Crystal record: ScYS3 (R3c)

This crystal was built from ScBiS3 (R3c; itself a constructed crystal) by replacing Bi by Y.

Structure relaxed by r2SCAN in our DFT code. Also run on that structure: the hybrid HSE06 (VASP). Relaxed separately: PBEsol (our DFT code) and the machine-learned potential PET-OMat-S.

Computing times, on virtual CPUs of a shared AMD EPYC server
Method | k-points | One run
r2SCAN (our DFT code) | 5×5×5 | 50 s on 1 CPU
PBEsol (our DFT code) | 5×5×5 | 35 s on 1 CPU
r2SCAN+D3(BJ)-ATM (our DFT code) | 5×5×5 | 33 s on 1 CPU
TASK (VASP) | 5×5×5 | not given
revPBE0 (VASP) | 3×3×3 | not given
HSE06 (VASP) | 3×3×3 | not given
PET-OMat-S | n/a | under 1 s on 1 CPU
One run is the wall time to compute the 10-atom cell from scratch, at fixed geometry with those k-points, plus any analysis of its bands, orbitals and charges, which differs between methods.

The formation energy's elemental references include the S8 molecule.

The crystal is trigonal (R3c). Its primitive cell in extended XYZ format, in Å:
10
Lattice="-1.9301 3.343 -5.9627 3.8602 0 -5.9627 -1.9301 -3.343 -5.9627" pbc="T T T"
S 0.167 -2.021 -7.056
S 1.667 1.155 -7.056
S -1.834 0.866 -7.056
S 2.097 -1.322 -10.037
S -2.193 -1.155 -10.037
S 0.096 2.477 -10.037
Sc 0 0 -14.316
Sc 0 0 -5.372
Y 0 0 -0.005
Y 0 0 -8.949

Y has 6 S at 2.71 to 2.77 Å; Sc has 6 S at 2.56 to 2.64 Å.

At 0 K, r2SCAN finds no imaginary vibration at the zone centre.

Property | r2SCAN | HSE06 | PBEsol | PET-OMat-S
Band gap (eV) | 2.33 | 3.01 | 1.86 | n/a
Formation energy (eV/atom) | −2.307 | n/a | −2.033 | −1.984
Volume per atom (Å³) | 23.08 | n/a | 22.36 | 23.23
Mean static permittivity | 18.3 | n/a | 19.9 | n/a
Bulk modulus (GPa) | n/a | n/a | 79 | 73
Harmonic-mean electron mass (m_e) | 1.143 | n/a | 1.044 | n/a

In r2SCAN the gap is indirect; the valence edge is mainly S p; the conduction edge is mainly Sc d and Y d.